Relaxed structures: Pnma CoB(110) on Fm-3m MgO(100)

3 cells of CoB(110) on 8 of MgO(100), with [1-10] along [011]; the film is strained by +1.7% and −0.4% in the plane and −0.4% along its normal. The learned potential PET-MAD placed the film on the substrate, for up to three pairs of terminations. DFT then relaxed up to 6 Å on each side of the interface, with the rest of the substrate held and the rest of the film rigid, and the same atoms of each slab alone.

The interface (48 B, 48 Co, 72 Mg and 72 O atoms), relaxed in r2SCAN+rVV10:
240
Lattice="5.9181 0 0 0 11.8363 0 0 0 43.2" pbc="T T F"
Mg 2.956 0 7.395
Mg 5.915 0 7.395
O 1.477 1.479 7.379
O 4.436 1.479 7.379
Mg 2.956 2.959 7.395
Mg 5.915 2.959 7.395
O 1.477 4.438 7.379
O 4.436 4.438 7.379
Mg 2.956 5.918 7.395
Mg 5.915 5.918 7.395
O 1.477 7.397 7.379
O 4.436 7.397 7.379
Mg 2.956 8.877 7.395
Mg 5.915 8.877 7.395
O 1.477 10.357 7.379
O 4.436 10.357 7.379
O 2.956 0 9.502
O 5.915 0 9.502
Mg 1.477 1.479 9.483
Mg 4.436 1.479 9.483
O 2.956 2.959 9.502
O 5.915 2.959 9.502
Mg 1.477 4.439 9.483
Mg 4.436 4.439 9.483
O 2.956 5.918 9.502
O 5.915 5.918 9.502
Mg 1.477 7.397 9.483
Mg 4.436 7.397 9.483
O 2.956 8.877 9.502
O 5.915 8.877 9.502
Mg 1.477 10.357 9.483
Mg 4.436 10.357 9.483
Mg 2.957 0 11.577
Mg 5.916 0 11.577
O 1.478 1.479 11.595
O 4.437 1.479 11.595
Mg 2.957 2.959 11.577
Mg 5.916 2.959 11.577
O 1.478 4.438 11.595
O 4.437 4.438 11.595
Mg 2.957 5.918 11.577
Mg 5.916 5.918 11.577
O 1.478 7.397 11.595
O 4.437 7.397 11.595
Mg 2.957 8.877 11.577
Mg 5.916 8.877 11.577
O 1.478 10.356 11.595
O 4.437 10.356 11.595
O 0 0 13.678
O 2.959 0 13.678
Mg 1.48 1.48 13.678
Mg 4.439 1.48 13.678
O 0 2.959 13.678
O 2.959 2.959 13.678
Mg 1.48 4.439 13.678
Mg 4.439 4.439 13.678
O 0 5.918 13.678
O 2.959 5.918 13.678
Mg 1.48 7.398 13.678
Mg 4.439 7.398 13.678
O 0 8.877 13.678
O 2.959 8.877 13.678
Mg 1.48 10.357 13.678
Mg 4.439 10.357 13.678
Mg 0 0 15.77
Mg 2.959 0 15.77
O 1.48 1.48 15.77
O 4.439 1.48 15.77
Mg 0 2.959 15.77
Mg 2.959 2.959 15.77
O 1.48 4.439 15.77
O 4.439 4.439 15.77
Mg 0 5.918 15.77
Mg 2.959 5.918 15.77
O 1.48 7.398 15.77
O 4.439 7.398 15.77
Mg 0 8.877 15.77
Mg 2.959 8.877 15.77
O 1.48 10.357 15.77
O 4.439 10.357 15.77
O 0 0 17.862
O 2.959 0 17.862
Mg 1.48 1.48 17.862
Mg 4.439 1.48 17.862
O 0 2.959 17.862
O 2.959 2.959 17.862
Mg 1.48 4.439 17.862
Mg 4.439 4.439 17.862
O 0 5.918 17.862
O 2.959 5.918 17.862
Mg 1.48 7.398 17.862
Mg 4.439 7.398 17.862
O 0 8.877 17.862
O 2.959 8.877 17.862
Mg 1.48 10.357 17.862
Mg 4.439 10.357 17.862
O 1.482 4.439 19.939
O 4.441 4.439 19.942
Mg 0.002 5.925 19.949
Mg 2.961 5.926 19.949
O 1.482 1.469 19.959
O 4.441 1.463 19.963
Mg 0.002 2.951 19.951
Mg 2.962 2.95 19.951
O 1.481 7.41 19.956
O 4.44 7.415 19.961
Mg 0.005 8.883 19.973
Mg 2.958 8.883 19.973
O 1.482 10.358 19.978
O 4.44 10.357 19.994
Mg 0.005 11.833 19.975
Mg 2.959 11.833 19.975
O 0.007 2.948 22.023
O 2.963 2.946 22.023
Mg 1.487 4.437 22.007
Mg 4.441 4.437 22.01
O 0.006 5.932 22.018
O 2.959 5.934 22.019
O 0.028 0.003 22.114
O 2.941 0.001 22.116
Mg 1.485 1.494 22.065
Mg 4.443 1.477 22.069
Mg 1.482 7.386 22.055
Mg 4.441 7.402 22.059
O 0.028 8.875 22.112
O 2.936 8.877 22.115
Mg 1.482 10.36 22.101
Mg 4.444 10.358 22.115
O 1.487 4.442 24.009
O 4.444 1.504 24.124
Mg 3.009 3.017 24.138
Mg 5.886 3.02 24.126
O 4.443 4.445 24.057
Mg 3.002 5.867 24.119
Mg 5.881 5.863 24.11
O 4.437 7.373 24.113
O 4.444 10.349 24.175
Mg 3.02 0.035 24.259
Mg 5.878 0.041 24.262
O 1.488 1.597 24.288
O 1.476 7.283 24.302
Mg 3.011 8.84 24.251
Mg 5.876 8.833 24.253
O 1.481 10.367 24.297
Co 1.429 2.285 26.307
Co 1.435 6.483 26.3
Co 1.457 10.3 26.293
B 2.014 4.438 26.536
B 2.037 0.435 26.68
B 2.052 8.426 26.673
B 5.426 2.485 26.766
B 5.434 6.484 26.781
B 5.42 10.399 26.781
Co 0.099 4.452 27.146
Co 0.063 0.47 27.233
Co 0.07 8.429 27.242
Co 3.699 3.452 27.412
Co 3.716 7.411 27.465
Co 3.697 11.338 27.471
B 4.284 1.512 27.695
B 4.297 5.461 27.675
B 4.284 9.415 27.72
B 1.703 3.427 27.994
B 1.704 7.389 28.061
B 1.683 11.302 28.089
Co 2.321 5.415 28.347
Co 2.328 1.471 28.413
Co 2.31 9.376 28.43
Co 5.895 2.506 28.783
Co 5.893 6.439 28.793
Co 5.873 10.393 28.834
B 0.614 4.454 29.139
B 0.609 0.507 29.186
B 0.606 8.398 29.185
B 3.868 2.494 29.283
B 3.862 6.423 29.281
B 3.86 10.38 29.31
Co 4.503 0.543 29.681
Co 4.5 4.476 29.659
Co 4.5 8.42 29.683
Co 2.176 3.467 30.058
Co 2.181 7.395 30.076
Co 2.183 11.354 30.093
B 2.812 1.51 30.447
B 2.81 5.442 30.434
B 2.814 9.387 30.458
B 0.138 3.479 30.622
B 0.135 7.413 30.636
B 0.138 11.367 30.645
Co 0.757 1.495 31.002
Co 0.757 5.44 31.002
Co 0.757 9.386 31.002
Co 4.352 2.499 31.374
Co 4.352 6.444 31.374
Co 4.352 10.39 31.374
B 4.996 0.51 31.735
B 4.996 4.455 31.735
B 4.996 8.401 31.735
B 2.321 2.479 31.918
B 2.321 6.425 31.918
B 2.321 10.37 31.918
Co 2.975 0.521 32.287
Co 2.975 4.466 32.287
Co 2.975 8.412 32.287
Co 0.644 3.465 32.668
Co 0.644 7.411 32.668
Co 0.644 11.356 32.668
B 1.273 1.505 33.066
B 1.273 5.451 33.066
B 1.273 9.396 33.066
B 4.557 3.492 33.208
B 4.557 7.438 33.208
B 4.557 11.383 33.208
Co 5.197 1.503 33.541
Co 5.197 5.449 33.541
Co 5.197 9.394 33.541
Co 2.804 2.528 33.944
Co 2.804 6.473 33.944
Co 2.804 10.419 33.944
B 3.45 0.534 34.289
B 3.45 4.479 34.289
B 3.45 8.425 34.289
B 0.878 2.484 34.671
B 0.878 6.429 34.671
B 0.878 10.375 34.671
Co 1.457 0.532 34.886
Co 1.457 4.477 34.886
Co 1.457 8.423 34.886
Co 5.099 3.471 35.158
Co 5.099 7.417 35.158
Co 5.099 11.362 35.158
B 5.671 1.467 35.575
B 5.671 5.413 35.575
B 5.671 9.358 35.575
B 3.165 3.511 35.759
B 3.165 7.457 35.759
B 3.165 11.402 35.759
Co 3.757 1.524 35.914
Co 3.757 5.469 35.914
Co 3.757 9.414 35.914

The strained slab of Pnma CoB(110) alone (48 B and 48 Co atoms), relaxed in r2SCAN+rVV10:
96
Lattice="5.9181 0 0 0 11.8363 0 0 0 23.04" pbc="T T F"
Co 1.504 2.457 6.741
Co 1.504 6.403 6.741
Co 1.504 10.348 6.741
B 2.082 0.48 6.938
B 2.082 4.425 6.938
B 2.082 8.371 6.938
B 5.51 2.515 7.117
B 5.51 6.461 7.117
B 5.51 10.406 7.117
Co 0.148 0.511 7.533
Co 0.148 4.457 7.533
Co 0.148 8.402 7.533
Co 3.801 3.454 7.793
Co 3.801 7.399 7.793
Co 3.801 11.345 7.793
B 4.364 1.518 8.02
B 4.364 5.463 8.02
B 4.364 9.409 8.02
B 1.789 3.438 8.398
B 1.789 7.383 8.398
B 1.789 11.329 8.398
Co 2.416 1.465 8.735
Co 2.416 5.411 8.735
Co 2.416 9.356 8.735
Co 0.042 2.505 9.152
Co 0.042 6.451 9.152
Co 0.042 10.396 9.152
B 0.684 0.514 9.5
B 0.684 4.46 9.5
B 0.684 8.405 9.5
B 3.947 2.497 9.626
B 3.947 6.443 9.626
B 3.947 10.388 9.626
Co 4.584 0.542 10.008
Co 4.584 4.487 10.008
Co 4.584 8.433 10.008
Co 2.262 3.468 10.411
Co 2.262 7.413 10.411
Co 2.262 11.359 10.411
B 2.896 1.509 10.781
B 2.896 5.454 10.781
B 2.896 9.399 10.781
B 0.223 3.483 10.971
B 0.223 7.428 10.971
B 0.223 11.374 10.971
Co 0.845 1.502 11.337
Co 0.845 5.447 11.337
Co 0.845 9.392 11.337
Co 4.44 2.505 11.709
Co 4.44 6.451 11.709
Co 4.44 10.396 11.709
B 5.083 0.516 12.07
B 5.083 4.462 12.07
B 5.083 8.407 12.07
B 2.409 2.486 12.253
B 2.409 6.431 12.253
B 2.409 10.377 12.253
Co 3.063 0.527 12.622
Co 3.063 4.473 12.622
Co 3.063 8.418 12.622
Co 0.732 3.472 13.004
Co 0.732 7.417 13.004
Co 0.732 11.363 13.004
B 1.361 1.512 13.401
B 1.361 5.457 13.401
B 1.361 9.403 13.401
B 4.645 3.499 13.543
B 4.645 7.444 13.543
B 4.645 11.39 13.543
Co 5.285 1.51 13.876
Co 5.285 5.455 13.876
Co 5.285 9.401 13.876
Co 2.891 2.534 14.279
Co 2.891 6.48 14.279
Co 2.891 10.425 14.279
B 3.538 0.541 14.624
B 3.538 4.486 14.624
B 3.538 8.432 14.624
B 0.965 2.49 15.006
B 0.965 6.436 15.006
B 0.965 10.381 15.006
Co 1.545 0.538 15.221
Co 1.545 4.484 15.221
Co 1.545 8.429 15.221
Co 5.187 3.478 15.493
Co 5.187 7.423 15.493
Co 5.187 11.369 15.493
B 5.758 1.474 15.91
B 5.758 5.419 15.91
B 5.758 9.365 15.91
B 3.253 3.518 16.094
B 3.253 7.464 16.094
B 3.253 11.409 16.094
Co 3.845 1.53 16.25
Co 3.845 5.476 16.25
Co 3.845 9.421 16.25

The interface (48 B, 48 Co, 72 Mg and 72 O atoms), relaxed in r2SCAN+rVV10:
240
Lattice="5.9181 0 0 0 11.8363 0 0 0 43.2" pbc="T T F"
Mg 2.956 0 7.411
Mg 5.915 0 7.411
O 1.477 1.479 7.395
O 4.436 1.479 7.395
Mg 2.956 2.959 7.411
Mg 5.915 2.959 7.411
O 1.477 4.438 7.395
O 4.436 4.438 7.395
Mg 2.956 5.918 7.411
Mg 5.915 5.918 7.411
O 1.477 7.397 7.395
O 4.436 7.397 7.395
Mg 2.956 8.877 7.411
Mg 5.915 8.877 7.411
O 1.477 10.357 7.395
O 4.436 10.357 7.395
O 2.956 0 9.518
O 5.915 0 9.518
Mg 1.477 1.479 9.499
Mg 4.436 1.479 9.499
O 2.956 2.959 9.518
O 5.915 2.959 9.518
Mg 1.477 4.439 9.499
Mg 4.436 4.439 9.499
O 2.956 5.918 9.518
O 5.915 5.918 9.518
Mg 1.477 7.397 9.499
Mg 4.436 7.397 9.499
O 2.956 8.877 9.518
O 5.915 8.877 9.518
Mg 1.477 10.357 9.499
Mg 4.436 10.357 9.499
Mg 2.957 0 11.593
Mg 5.916 0 11.593
O 1.478 1.479 11.611
O 4.437 1.479 11.611
Mg 2.957 2.959 11.593
Mg 5.916 2.959 11.593
O 1.478 4.438 11.611
O 4.437 4.438 11.611
Mg 2.957 5.918 11.593
Mg 5.916 5.918 11.593
O 1.478 7.397 11.611
O 4.437 7.397 11.611
Mg 2.957 8.877 11.593
Mg 5.916 8.877 11.593
O 1.478 10.356 11.611
O 4.437 10.356 11.611
O 0 0 13.693
O 2.959 0 13.693
Mg 1.48 1.48 13.693
Mg 4.439 1.48 13.693
O 0 2.959 13.693
O 2.959 2.959 13.693
Mg 1.48 4.439 13.693
Mg 4.439 4.439 13.693
O 0 5.918 13.693
O 2.959 5.918 13.693
Mg 1.48 7.398 13.693
Mg 4.439 7.398 13.693
O 0 8.877 13.693
O 2.959 8.877 13.693
Mg 1.48 10.357 13.693
Mg 4.439 10.357 13.693
Mg 0 0 15.786
Mg 2.959 0 15.786
O 1.48 1.48 15.786
O 4.439 1.48 15.786
Mg 0 2.959 15.786
Mg 2.959 2.959 15.786
O 1.48 4.439 15.786
O 4.439 4.439 15.786
Mg 0 5.918 15.786
Mg 2.959 5.918 15.786
O 1.48 7.398 15.786
O 4.439 7.398 15.786
Mg 0 8.877 15.786
Mg 2.959 8.877 15.786
O 1.48 10.357 15.786
O 4.439 10.357 15.786
O 0 0 17.878
O 2.959 0 17.878
Mg 1.48 1.48 17.878
Mg 4.439 1.48 17.878
O 0 2.959 17.878
O 2.959 2.959 17.878
Mg 1.48 4.439 17.878
Mg 4.439 4.439 17.878
O 0 5.918 17.878
O 2.959 5.918 17.878
Mg 1.48 7.398 17.878
Mg 4.439 7.398 17.878
O 0 8.877 17.878
O 2.959 8.877 17.878
Mg 1.48 10.357 17.878
Mg 4.439 10.357 17.878
O 1.482 1.469 19.973
O 4.44 1.466 19.967
Mg 2.969 2.954 19.977
Mg 5.912 2.952 19.972
O 1.48 4.44 19.971
O 4.439 4.441 19.964
Mg 2.959 5.911 19.978
Mg 5.913 5.913 19.975
O 1.474 7.407 19.991
O 4.434 7.403 19.971
Mg 2.956 8.875 19.981
Mg 5.91 8.877 19.98
O 1.477 10.341 19.994
O 4.435 10.346 19.977
Mg 2.96 11.835 19.983
Mg 5.916 11.832 19.98
O 5.907 2.947 22.044
Mg 1.46 4.415 22.049
Mg 4.434 7.383 22.043
Mg 1.471 1.486 22.059
Mg 4.46 1.471 22.084
O 2.986 2.951 22.055
Mg 4.46 4.428 22.078
O 2.977 5.924 22.071
O 5.889 5.931 22.072
Mg 1.455 7.389 22.083
O 2.991 8.868 22.14
O 5.856 8.873 22.149
Mg 1.467 10.35 22.096
Mg 4.433 10.36 22.063
O 2.975 11.817 22.086
O 5.904 11.806 22.082
O 1.477 4.399 24.05
O 1.492 1.501 24.079
Mg 2.858 5.82 24.143
O 1.446 7.373 24.079
O 1.465 10.361 24.116
Mg 2.868 0.081 24.202
O 4.495 1.417 24.166
Mg 2.917 2.962 24.151
O 4.475 4.462 24.176
Mg 0.1 0.04 24.255
Mg 0.048 2.95 24.299
Mg 0.1 5.858 24.269
Mg 2.834 8.842 24.267
Mg 0.118 8.866 24.364
O 4.393 10.434 24.44
O 4.369 7.32 24.487
B 4.05 6.909 25.915
B 4.08 10.646 25.891
Co 4.582 1.084 26.311
B 3.953 2.893 26.291
Co 4.549 4.842 26.311
Co 4.566 8.829 26.614
Co 2.305 1.953 26.815
Co 2.341 5.909 26.825
Co 2.359 9.865 26.806
B 2.874 7.842 26.939
B 2.949 11.797 26.868
B 2.826 3.949 26.987
B 0.346 5.835 27.099
B 0.348 1.915 27.156
B 0.374 9.809 27.152
Co 0.947 7.854 27.547
Co 0.932 3.896 27.578
Co 0.964 11.787 27.563
Co 4.584 6.773 27.904
Co 4.589 10.841 27.878
Co 4.613 2.903 28.044
B 5.217 0.933 28.275
B 5.2 4.881 28.283
B 5.254 8.845 28.367
B 2.534 2.93 28.521
B 2.546 6.881 28.513
B 2.571 10.846 28.495
Co 3.206 0.906 28.878
Co 3.181 4.859 28.91
Co 3.21 8.796 28.87
Co 0.864 1.934 29.23
Co 0.855 5.89 29.213
Co 0.891 9.835 29.235
B 1.466 3.908 29.619
B 1.478 7.851 29.61
B 1.483 11.8 29.607
B 4.752 1.904 29.811
B 4.744 5.869 29.782
B 4.747 9.833 29.789
Co 5.374 11.795 30.144
Co 5.373 3.921 30.174
Co 5.365 7.853 30.158
Co 3.039 2.899 30.544
Co 3.04 6.851 30.547
Co 3.044 10.793 30.538
B 3.668 0.947 30.92
B 3.668 4.893 30.92
B 3.668 8.838 30.92
B 1.002 2.917 31.094
B 1.002 6.862 31.094
B 1.002 10.808 31.094
Co 1.658 0.937 31.479
Co 1.658 4.883 31.479
Co 1.658 8.828 31.479
Co 5.224 1.924 31.817
Co 5.224 5.869 31.817
Co 5.224 9.815 31.817
B 5.859 3.877 32.207
B 5.859 7.822 32.207
B 5.859 11.768 32.207
B 3.234 1.927 32.409
B 3.234 5.872 32.409
B 3.234 9.818 32.409
Co 3.866 3.899 32.773
Co 3.866 7.844 32.773
Co 3.866 11.79 32.773
Co 1.503 2.892 33.096
Co 1.503 6.837 33.096
Co 1.503 10.782 33.096
B 2.163 0.973 33.49
B 2.163 4.918 33.49
B 2.163 8.864 33.49
B 5.415 2.901 33.721
B 5.415 6.846 33.721
B 5.415 10.792 33.721
Co 0.116 0.921 34.007
Co 0.116 4.867 34.007
Co 0.116 8.812 34.007
Co 3.752 1.935 34.42
Co 3.752 5.88 34.42
Co 3.752 9.826 34.42
B 4.362 3.9 34.864
B 4.362 7.845 34.864
B 4.362 11.791 34.864
B 1.843 1.951 35.094
B 1.843 5.896 35.094
B 1.843 9.841 35.094
Co 2.378 3.94 35.159
Co 2.378 7.886 35.159
Co 2.378 11.831 35.159
Co 0.176 2.916 35.577
Co 0.176 6.861 35.577
Co 0.176 10.807 35.577
B 0.727 0.873 35.907
B 0.727 4.818 35.907
B 0.727 8.764 35.907

The strained slab of Pnma CoB(110) alone (48 B and 48 Co atoms), relaxed in r2SCAN+rVV10:
96
Lattice="5.9181 0 0 0 11.8363 0 0 0 23.04" pbc="T T F"
B 3.989 2.816 6.576
B 3.989 6.761 6.576
B 3.989 10.707 6.576
Co 4.57 0.894 6.881
Co 4.57 4.84 6.881
Co 4.57 8.785 6.881
Co 2.378 1.918 7.331
Co 2.378 5.864 7.331
Co 2.378 9.809 7.331
B 2.891 3.883 7.414
B 2.891 7.828 7.414
B 2.891 11.774 7.414
B 0.392 1.857 7.692
B 0.392 5.802 7.692
B 0.392 9.748 7.692
Co 0.979 3.835 8.102
Co 0.979 7.781 8.102
Co 0.979 11.726 8.102
Co 4.603 2.82 8.447
Co 4.603 6.766 8.447
Co 4.603 10.711 8.447
B 5.218 0.867 8.782
B 5.218 4.812 8.782
B 5.218 8.757 8.782
B 2.564 2.875 9.031
B 2.564 6.82 9.031
B 2.564 10.765 9.031
Co 3.212 0.842 9.4
Co 3.213 4.788 9.4
Co 3.212 8.733 9.4
Co 0.861 1.872 9.745
Co 0.861 5.817 9.745
Co 0.861 9.762 9.745
B 1.487 3.84 10.132
B 1.487 7.785 10.132
B 1.487 11.731 10.132
B 4.757 1.856 10.303
B 4.757 5.801 10.303
B 4.757 9.747 10.303
Co 5.383 3.851 10.667
Co 5.383 7.797 10.667
Co 5.383 11.742 10.667
Co 3.054 2.842 11.059
Co 3.054 6.787 11.059
Co 3.054 10.732 11.059
B 3.683 0.887 11.434
B 3.683 4.832 11.434
B 3.683 8.778 11.434
B 1.016 2.856 11.607
B 1.016 6.802 11.607
B 1.016 10.747 11.607
Co 1.672 0.876 11.992
Co 1.672 4.822 11.992
Co 1.672 8.767 11.992
Co 5.239 1.863 12.33
Co 5.239 5.809 12.33
Co 5.239 9.754 12.33
B 5.873 3.816 12.721
B 5.873 7.762 12.721
B 5.873 11.707 12.721
B 3.249 1.866 12.923
B 3.249 5.812 12.923
B 3.249 9.757 12.923
Co 3.881 3.838 13.287
Co 3.881 7.784 13.287
Co 3.881 11.729 13.287
Co 1.517 2.831 13.609
Co 1.517 6.776 13.609
Co 1.517 10.722 13.609
B 2.178 0.912 14.004
B 2.178 4.858 14.004
B 2.178 8.803 14.004
B 5.43 2.84 14.235
B 5.43 6.786 14.235
B 5.43 10.731 14.235
Co 0.13 0.861 14.521
Co 0.13 4.806 14.521
Co 0.13 8.752 14.521
Co 3.767 1.874 14.934
Co 3.767 5.82 14.934
Co 3.767 9.765 14.934
B 4.377 3.839 15.377
B 4.377 7.785 15.377
B 4.377 11.73 15.377
B 1.857 1.89 15.608
B 1.857 5.835 15.608
B 1.857 9.781 15.608
Co 2.392 3.88 15.673
Co 2.392 7.825 15.673
Co 2.392 11.77 15.673
Co 0.19 2.855 16.091
Co 0.19 6.801 16.091
Co 0.19 10.746 16.091
B 0.742 0.812 16.421
B 0.742 4.758 16.421
B 0.742 8.703 16.421
